Orthorhombic Zr10Ga2Cd3In from first principles

Zr10Ga2Cd3In was modelled from Zr5GaSn2 (I4/mcm; itself a constructed crystal) by replacing Sn by Cd, then replacing 25% of the Cd by In in an ordered pattern.

VASP relaxed the cell in r2SCAN, with PBE PAW potentials (Ga_d, Zr_sv, Cd, In_d), a 450 eV cutoff, Gaussian smearing of 0.1 eV. A copy was also relaxed with PBEsol (GPAW) and the machine-learned potential PET-OMat-S.

Computing times, on virtual CPUs of a shared Intel Xeon server
Method | k-points | One run
r2SCAN (VASP) | 6×6×6 | not given
r2SCAN (GPAW) | 6×6×6 | 34 min on 8 CPUs
PBEsol (GPAW) | 6×6×6 | 13 min on 8 CPUs
PET-OMat-S | n/a | under 1 s on 1 CPU
One run is the wall time to compute the 16-atom cell from scratch, at fixed geometry with those k-points, plus any analysis of its bands, orbitals and charges, which differs between methods.

The density of states is a broadened average over interpolated bands, and can be 20% or more from the value at the Fermi level itself.

The crystal is orthorhombic (Fmm2). Its primitive cell in POSCAR format:
Zr10Ga2Cd3In
1.0
-5.6027 5.6027 2.719
5.6027 -5.6027 2.719
5.6461 5.6461 -2.719
Ga Zr In Cd
2 10 1 3
Direct
0.7498 0.7498 0.9996
0.2498 0.2498 0.9996
0.2493 0.7493 0.4992
0.7499 0.2499 0.4992
0.7116 0.5756 0.2872
0.2877 0.4237 0.7114
0.5763 0.2872 0.8635
0.425 0.7137 0.1387
0.7872 0.0763 0.8635
0.2137 0.925 0.1387
0.9237 0.7877 0.7114
0.0756 0.2116 0.2872
0.1655 0.6655 0.831
0.8345 0.3345 0.1691
0.6664 0.834 0.5004
0.334 0.1664 0.5004

At 0 K, PET-OMat-S finds it unstable, with imaginary vibration at the zone centre (down to 38i cm⁻¹).

Formation energy (eV/atom): r2SCAN gives −0.283, PBEsol gives −0.280, PET-OMat-S gives −0.224
Volume per atom (Å³): r2SCAN gives 21.50, PBEsol gives 20.68, PET-OMat-S gives 21.74
Density of states within 0.4 eV of E_F (states/eV per atom): r2SCAN gives 1.12, PBEsol gives 1.18

It has no band gap in r2SCAN, and the states at the Fermi level are mainly Zr d.